Relaxed surfaces of CsN4Ni20 (Cmmm)

Miller indices refer to the conventional cell with roughly a = 4.9 Å, b = 26.8 Å, c = 4.9 Å. A slab's termination, or an adsorbate's site, needn't be the most stable one. Unless it was free, the lattice is the bulk crystal's, which may come from another functional.

A (010) slab with H added as an adsorbate (2 Cs, 1 H, 8 N and 40 Ni atoms, net moment 15.4 μB), relaxed in RPBE with the first 37 atoms held:
51
Lattice="7.1021 0 0 0.0016 7.1021 0 0 0 30.2881" pbc="T T F"
Cs 0.001 -0.001 7.318
N 1.774 1.774 9.676
N 5.328 1.774 9.681
N 1.775 5.328 9.68
N 5.329 5.328 9.676
Ni 1.779 0.001 10.245
Ni 5.323 -0.001 10.245
Ni 0.001 1.779 10.245
Ni 3.551 1.772 10.245
Ni 1.772 3.551 10.245
Ni 5.331 3.552 10.245
Ni 0.001 5.323 10.245
Ni 3.553 5.331 10.245
Ni 1.776 1.776 12.123
Ni 5.327 1.776 12.121
Ni 1.777 5.327 12.121
Ni 5.328 5.327 12.123
Ni 0 0 12.157
Ni 3.551 0 12.162
Ni 0.001 3.551 12.162
Ni 3.552 3.551 12.157
Ni 1.775 -0.001 13.894
Ni 5.327 0.001 13.894
Ni 0 1.775 13.894
Ni 3.552 1.776 13.894
Ni 1.777 3.552 13.894
Ni 5.327 3.55 13.894
Ni 0.002 5.327 13.894
Ni 3.552 5.326 13.894
Ni 1.776 1.776 15.626
Ni 5.327 1.776 15.631
Ni 1.777 5.327 15.631
Ni 5.328 5.327 15.626
Ni 0 0 15.667
Ni 3.551 0 15.665
Ni 0.001 3.551 15.665
Ni 3.552 3.551 15.667
Ni 3.542 1.726 17.498
Ni 5.278 7.093 17.498
Ni 0.005 1.813 17.589
Ni 1.745 3.555 17.572
Ni 5.365 3.555 17.589
Ni 0.005 5.295 17.572
Ni 3.551 5.379 17.561
Ni 1.83 7.101 17.561
N 7.101 0.003 17.702
N 3.554 3.55 17.703
N 3.56 0.009 18.294
N 0.01 3.56 18.433
H 0.067 3.617 19.457
Cs 4.865 1.316 20.59

A (010) slab (2 Cs, 8 N and 40 Ni atoms, net moment 15.5 μB), relaxed in RPBE with the first 37 atoms held:
50
Lattice="7.1021 0 0 0.0016 7.1021 0 0 0 30.2881" pbc="T T F"
Cs 0.001 -0.001 7.318
N 1.774 1.774 9.676
N 5.328 1.774 9.681
N 1.775 5.328 9.68
N 5.329 5.328 9.676
Ni 1.779 0.001 10.245
Ni 5.323 -0.001 10.245
Ni 0.001 1.779 10.245
Ni 3.551 1.772 10.245
Ni 1.772 3.551 10.245
Ni 5.331 3.552 10.245
Ni 0.001 5.323 10.245
Ni 3.553 5.331 10.245
Ni 1.776 1.776 12.123
Ni 5.327 1.776 12.121
Ni 1.777 5.327 12.121
Ni 5.328 5.327 12.123
Ni 0 0 12.157
Ni 3.551 0 12.162
Ni 0.001 3.551 12.162
Ni 3.552 3.551 12.157
Ni 1.775 -0.001 13.894
Ni 5.327 0.001 13.894
Ni 0 1.775 13.894
Ni 3.552 1.776 13.894
Ni 1.777 3.552 13.894
Ni 5.327 3.55 13.894
Ni 0.002 5.327 13.894
Ni 3.552 5.326 13.894
Ni 1.776 1.776 15.626
Ni 5.327 1.776 15.631
Ni 1.777 5.327 15.631
Ni 5.328 5.327 15.626
Ni 0 0 15.667
Ni 3.551 0 15.665
Ni 0.001 3.551 15.665
Ni 3.552 3.551 15.667
Ni 0.016 1.778 17.508
Ni 3.536 1.773 17.508
Ni 5.33 3.567 17.508
Ni 5.326 7.087 17.508
Ni 1.774 3.556 17.575
Ni 0.007 5.324 17.574
Ni 3.547 5.329 17.575
Ni 1.78 7.097 17.574
N 3.562 0.011 18.119
N 7.092 0.01 18.096
N 3.562 3.541 18.096
N 7.092 3.541 18.12
Cs 5.333 1.781 20.441
